Relaxed structures from a DFT study of one W atom on free-standing monolayer 1H-NbS2 with two S vacancies, one in each face and as close as they can be

They can include metastable forms and reference structures, such as a clean host or a free molecule. Learned potentials proposed many of the starting structures, and made any amorphous part.

A slab (Nb16S30W, net moment 2 μB), relaxed in rev-vdW-DF2:
47
Lattice="13.3287 0 0 -6.6643 11.543 0 0 0 17" pbc="T T F"
S 4.764 8.488 6.686
S -4.747 8.663 6.827
S -1.611 2.995 6.908
S 3.308 11.522 6.875
S 3.288 5.644 7.026
S 6.698 5.685 6.972
S -3.323 5.793 7.032
S -0.013 5.782 7.049
S 1.617 8.643 7.027
S 6.684 0.038 7.139
S 4.979 2.812 7.129
S 8.32 2.838 7.071
S -1.623 8.7 7.088
S 3.231 0.032 7.197
S 1.615 2.717 7.155
Nb 6.584 9.232 7.97
Nb 11.572 1.043 8.303
Nb 5.01 6.667 8.479
Nb 8.268 6.755 8.523
Nb 3.347 9.607 8.472
Nb 8.464 0.926 8.642
Nb 6.666 3.84 8.637
Nb 9.993 3.845 8.557
Nb 0.026 3.885 8.612
Nb 1.679 6.714 8.598
Nb -1.675 6.766 8.626
Nb 5.024 0.924 8.731
Nb 3.314 3.82 8.673
Nb -3.31 9.626 8.654
Nb 0.048 9.629 8.666
Nb 1.628 0.921 8.875
W 6.128 10.774 9.881
S 5.037 8.626 9.982
S 8.102 8.907 10.021
S 11.687 2.811 10.052
S 3.378 5.782 10.147
S 6.676 5.802 10.123
S 9.948 5.81 10.125
S 1.776 8.671 10.141
S 6.776 0.017 10.231
S 5.01 2.876 10.229
S 8.381 2.873 10.165
S 0.005 5.785 10.188
S -1.656 8.681 10.221
S 3.712 11.458 10.18
S 1.62 2.86 10.282
S -3.356 11.521 10.314

A slab (Nb16S30W, net moment 2 μB), relaxed in rev-vdW-DF2:
47
Lattice="13.3287 0 0 -6.6643 11.543 0 0 0 17" pbc="T T F"
S 1.666 3.197 6.685
S -3.246 11.35 6.829
S -1.693 2.956 6.864
S 3.241 11.459 6.908
S 6.622 0.009 7.034
S 5.059 2.923 6.977
S -0.041 5.849 7.023
S 3.392 5.898 7.031
S 8.334 2.943 7.069
S 6.687 5.848 7.129
S 9.943 5.765 7.136
S -1.708 8.625 7.086
S 1.626 8.687 7.052
S 5.091 8.81 7.163
S 8.226 8.752 7.197
Nb 1.924 1.251 7.974
Nb 11.512 1.046 8.294
Nb 4.914 1.027 8.525
Nb -0.012 3.873 8.47
Nb 3.36 3.89 8.483
Nb 8.308 0.992 8.556
Nb 10.061 3.778 8.639
Nb 6.643 3.878 8.637
Nb 1.655 6.755 8.599
Nb -0.06 9.635 8.625
Nb 3.283 9.609 8.618
Nb -1.678 6.712 8.663
Nb 4.987 6.786 8.678
Nb 8.347 6.753 8.731
Nb -3.35 9.621 8.656
Nb 6.66 9.694 8.876
W 0.343 0.888 9.881
S 2.962 0.093 10.019
S 1.677 2.892 9.984
S 6.58 0.048 10.123
S 10.053 0.045 10.054
S 4.948 2.882 10.123
S 0.012 5.695 10.142
S 3.316 5.752 10.148
S -1.44 2.641 10.177
S 8.337 2.873 10.164
S 10.009 5.694 10.23
S 6.651 5.789 10.233
S -1.708 8.66 10.221
S 1.63 8.67 10.189
S -5.016 8.71 10.315
S 4.972 8.738 10.281

A slab (Nb16S30W, net moment 2 μB), relaxed in rev-vdW-DF2:
47
Lattice="13.3287 0 0 -6.6643 11.543 0 0 0 17" pbc="T T F"
S 3.104 11.42 6.681
S -1.509 3.08 6.832
S 4.983 8.626 6.865
S -4.845 8.652 6.909
S 6.557 0.024 7.034
S 8.303 2.947 6.979
S -3.282 5.762 7.039
S 1.658 8.611 7.019
S 4.958 2.896 7.13
S 0.084 5.773 7.087
S 3.394 5.755 7.139
S 6.647 5.775 7.068
S -1.638 8.642 7.056
S 3.19 0.033 7.166
S 1.669 2.774 7.205
Nb 11.324 1.064 7.982
Nb 6.698 9.471 8.297
Nb 8.324 0.984 8.479
Nb 10.02 3.766 8.521
Nb 3.349 9.634 8.469
Nb 6.683 3.854 8.638
Nb -1.609 6.705 8.625
Nb 8.347 6.731 8.556
Nb 5.063 6.847 8.64
Nb -3.271 9.612 8.623
Nb 0.036 9.624 8.595
Nb 4.986 0.959 8.681
Nb 0.039 3.859 8.661
Nb 3.347 3.875 8.733
Nb 1.724 6.763 8.664
Nb 1.644 0.948 8.887
W 5.763 11.411 9.889
S 10.024 0.034 9.991
S 11.808 2.542 10.022
S 6.727 0.026 10.143
S 8.396 2.87 10.116
S -3.293 5.703 10.117
S 1.764 8.734 10.142
S 8.295 8.71 10.062
S 5.032 2.894 10.236
S 0.055 5.759 10.223
S 3.425 5.848 10.229
S 6.709 5.814 10.168
S -1.62 8.653 10.184
S 5.125 8.996 10.177
S 1.669 2.876 10.32
S -3.349 11.507 10.291

A slab (Nb16S30W, net moment 2 μB), relaxed in rev-vdW-DF2:
47
Lattice="13.3287 0 0 -6.6643 11.543 0 0 0 17" pbc="T T F"
S -1.68 3.167 6.681
S 3.23 11.324 6.829
S 1.678 2.926 6.871
S -3.254 11.433 6.909
S 8.253 2.899 6.973
S 0.025 5.822 7.023
S 9.913 5.87 7.029
S 0.028 11.521 7.035
S 4.977 2.917 7.07
S 3.369 5.742 7.14
S 6.627 5.822 7.133
S 1.696 8.6 7.089
S -1.643 8.658 7.051
S 5.09 8.73 7.206
S 8.223 8.786 7.163
Nb 11.391 1.222 7.974
Nb 1.802 1.013 8.3
Nb 8.401 1.006 8.517
Nb -0.01 3.841 8.47
Nb 9.961 3.864 8.476
Nb 5.009 0.965 8.557
Nb 3.257 3.753 8.642
Nb 6.663 3.843 8.638
Nb -1.672 6.724 8.596
Nb -3.299 9.582 8.618
Nb 0.041 9.606 8.625
Nb 1.661 6.684 8.666
Nb 4.971 6.724 8.735
Nb 8.327 6.767 8.68
Nb 3.335 9.595 8.66
Nb 6.662 9.664 8.889
W -0.36 0.858 9.882
S 10.356 0.066 10.019
S 11.635 2.864 9.985
S 3.267 0.02 10.058
S 6.74 0.018 10.119
S 8.369 2.855 10.117
S -0.03 5.668 10.141
S 9.996 5.718 10.145
S 1.424 2.614 10.177
S 4.975 2.844 10.167
S 3.304 5.669 10.231
S 6.668 5.759 10.232
S -1.645 8.638 10.187
S 1.695 8.634 10.222
S -4.981 8.707 10.291
S 5 8.681 10.32

A slab (Nb16S30W, net moment 2 μB), relaxed in rev-vdW-DF2:
47
Lattice="13.3287 0 0 -6.6643 11.543 0 0 0 17" pbc="T T F"
S 4.967 3.127 6.161
S 0.177 11.439 6.228
S 1.497 2.777 6.37
S 8.349 2.953 6.413
S 3.27 5.788 6.396
S 10.112 0.044 6.466
S 11.594 2.894 6.486
S -0.099 5.793 6.497
S -3.383 5.867 6.493
S 6.658 5.89 6.476
S 1.671 8.635 6.458
S 5.081 8.773 6.514
S -1.832 8.749 6.669
S -5.038 8.817 6.692
S 3.206 0.026 7.136
Nb 5.28 1.193 7.453
W 1.163 1.039 7.884
Nb 8.317 1.016 7.95
Nb 3.223 3.848 7.883
Nb 6.646 3.895 7.934
Nb -0.073 3.828 8.028
Nb 9.934 3.941 8.04
Nb 1.634 6.682 8.016
Nb 4.902 6.722 8.01
Nb 0.026 9.614 8.006
Nb 3.316 9.662 8.03
Nb 11.676 1.037 8.088
Nb -1.746 6.713 8.121
Nb 8.308 6.767 8.111
Nb 6.584 9.742 8.149
Nb -3.421 9.583 8.501
S 6.525 0.066 9.377
S 4.91 2.813 9.406
Nb 3.312 0.956 9.502
S 8.264 2.906 9.53
S 3.281 5.66 9.546
S 9.982 0.056 9.579
S 1.558 2.674 9.598
S 11.578 2.897 9.615
S -0.019 5.738 9.61
S 6.572 5.751 9.566
S 1.652 8.645 9.576
S 4.939 8.678 9.614
S 9.932 5.78 9.685
S -1.525 8.607 9.721
S 8.025 8.629 9.764
S -3.392 10.683 10.839

A slab (Nb16S30W, net moment 2 μB), relaxed in rev-vdW-DF2:
47
Lattice="13.3287 0 0 -6.6643 11.543 0 0 0 17" pbc="T T F"
S 1.694 3.263 6.588
S -1.452 2.621 6.777
S 3.352 5.825 6.83
S 4.972 8.679 6.803
S 10.06 0.029 6.923
S 6.598 0.052 6.928
S 4.997 2.849 6.878
S 8.367 2.901 6.907
S 6.694 5.804 6.915
S 9.951 5.779 6.894
S -0.05 5.87 6.861
S -4.977 8.73 6.86
S -1.686 8.728 6.934
S 1.637 8.689 6.858
S 2.937 0.143 7.448
W 0.79 1.337 7.609
Nb 6.602 9.67 8.235
Nb 3.349 3.862 8.333
Nb 10.092 3.837 8.43
Nb -0.096 3.937 8.357
Nb 4.97 6.742 8.428
Nb 1.675 6.766 8.421
Nb 3.27 9.635 8.426
Nb 8.324 0.962 8.458
Nb 6.663 3.858 8.452
Nb -1.723 6.732 8.456
Nb 8.349 6.84 8.467
Nb 0.025 9.658 8.472
Nb 5.039 0.997 8.598
Nb 11.6 0.985 8.602
Nb -3.33 9.529 8.587
Nb 1.578 0.011 9.648
S 1.548 2.561 9.592
S 5.035 8.75 9.905
S 4.949 2.934 10.049
S 8.361 2.918 9.977
S 3.313 5.731 9.965
S 0.023 5.774 9.987
S 6.665 5.824 9.989
S 9.955 5.759 10.005
S 1.677 8.648 10.021
S 6.754 0.018 10.079
S -1.634 2.911 10.068
S -1.605 8.602 10.055
S 8.146 8.944 10.104
S 3.347 11.501 10.082
S -2.87 11.373 10.412

A slab (Nb16S30W, net moment 2 μB), relaxed in rev-vdW-DF2:
47
Lattice="13.3287 0 0 -6.6643 11.543 0 0 0 17" pbc="T T F"
S -1.579 3.344 6.672
S 3.22 11.406 6.771
S 3.466 0.016 6.933
S 8.276 2.957 6.915
S 6.721 0.051 7.029
S 0.109 5.845 7.039
S -3.347 5.937 6.986
S -4.982 8.712 7.049
S -1.594 8.716 6.999
S 4.909 2.974 7.086
S 3.343 5.716 7.141
S 6.647 5.82 7.07
S 1.721 8.644 7.066
S 5.051 8.656 7.061
S 0.058 0.062 7.544
Nb 11.35 1.387 7.854
Nb 1.989 1.222 8.423
Nb 9.93 3.964 8.439
Nb 8.424 1.081 8.501
Nb 5.088 1.004 8.608
Nb 6.724 3.86 8.597
Nb 0.068 3.954 8.553
Nb -1.63 6.825 8.575
Nb 8.336 6.783 8.616
Nb 3.393 9.633 8.573
Nb -3.248 9.655 8.556
Nb 0.048 9.65 8.598
Nb 3.291 3.804 8.705
Nb 1.708 6.755 8.687
Nb 5.031 6.764 8.675
Nb 6.7 9.492 8.706
W -0.318 1.066 9.785
S 10.464 0.132 9.932
S -1.688 2.985 9.963
S 3.34 0.068 10.095
S 6.828 0.061 10.118
S 8.408 2.933 10.112
S -3.283 5.809 10.109
S 5.022 2.918 10.186
S -0.011 5.768 10.167
S 3.331 5.757 10.241
S 6.689 5.781 10.188
S -1.619 8.718 10.168
S 1.754 8.75 10.178
S 5.016 8.708 10.242
S -4.908 8.751 10.201
S 1.408 2.713 10.328

A slab (Nb16S30W, net moment 2 μB), relaxed in rev-vdW-DF2:
47
Lattice="13.3287 0 0 -6.6643 11.543 0 0 0 17" pbc="T T F"
S -1.412 2.709 6.672
S 8.301 2.918 6.813
S 0.008 5.77 6.837
S 6.634 5.784 6.816
S 9.992 5.753 6.757
S -5.024 8.704 6.761
S -1.751 8.749 6.821
S 1.614 8.722 6.84
S 4.907 8.757 6.81
S 6.502 0.064 6.88
S 9.991 0.068 6.917
S 4.915 2.932 6.892
S 3.282 5.811 6.893
S 1.677 2.985 7.039
S 2.859 0.128 7.069
W 0.313 1.064 7.217
Nb 10.028 3.805 8.298
Nb -1.72 6.754 8.314
Nb 8.298 6.763 8.328
Nb 6.631 9.49 8.308
Nb 8.23 1.012 8.396
Nb 6.597 3.864 8.404
Nb -0.08 3.951 8.449
Nb 1.634 6.829 8.428
Nb 4.988 6.779 8.391
Nb -3.393 9.627 8.426
Nb -0.061 9.659 8.404
Nb 4.894 1.072 8.496
Nb 3.255 9.661 8.454
Nb 11.335 1.231 8.588
Nb 3.391 3.964 8.561
Nb 1.975 1.385 9.149
S 13.263 0.065 9.459
S 8.412 2.974 9.919
S 9.985 5.714 9.864
S 6.679 5.818 9.932
S -1.721 8.642 9.936
S 8.276 8.652 9.947
S 6.603 0.057 9.973
S -0.112 5.847 9.957
S 3.342 5.935 10.018
S 1.585 8.718 10.002
S 4.977 8.712 9.959
S 9.853 0.022 10.072
S 5.044 2.951 10.08
S -3.232 11.396 10.229
S 1.568 3.342 10.328

A slab (Nb16S30), relaxed in rev-vdW-DF2:
46
Lattice="13.3287 0 0 -6.6643 11.543 0 0 0 17" pbc="T T F"
S 3.265 0.014 6.944
S 10.073 0 6.915
S 1.656 2.802 6.95
S 11.69 2.802 6.915
S 4.985 2.863 6.944
S 0.018 5.738 6.926
S 3.336 5.756 6.919
S 6.666 5.775 6.943
S 9.999 5.753 6.934
S 1.693 8.639 6.925
S 5.056 8.688 6.949
S 8.274 8.689 6.945
S 0.006 11.531 6.934
S 8.344 2.865 6.964
S -1.67 8.647 6.952
Nb 1.655 0.932 8.5
Nb 5.032 0.942 8.5
Nb 8.356 0.915 8.5
Nb 11.619 0.975 8.5
Nb -0.012 3.821 8.501
Nb 6.663 3.836 8.501
Nb 10.039 3.83 8.501
Nb 3.342 3.865 8.501
Nb -1.637 6.683 8.5
Nb 1.679 6.713 8.501
Nb 4.978 6.696 8.501
Nb 8.353 6.694 8.5
Nb -3.345 9.615 8.499
Nb 0.047 9.599 8.5
Nb 3.339 9.626 8.5
Nb 6.675 9.625 8.499
S 8.344 2.865 10.037
S -1.671 8.647 10.047
S 3.265 0.014 10.055
S 10.073 0 10.085
S 1.657 2.801 10.052
S 11.691 2.801 10.085
S 4.986 2.863 10.057
S 0.018 5.738 10.076
S 3.336 5.756 10.083
S 6.667 5.775 10.058
S 9.999 5.753 10.067
S 1.693 8.639 10.075
S 5.056 8.689 10.051
S 8.274 8.69 10.055
S 0.006 11.531 10.066
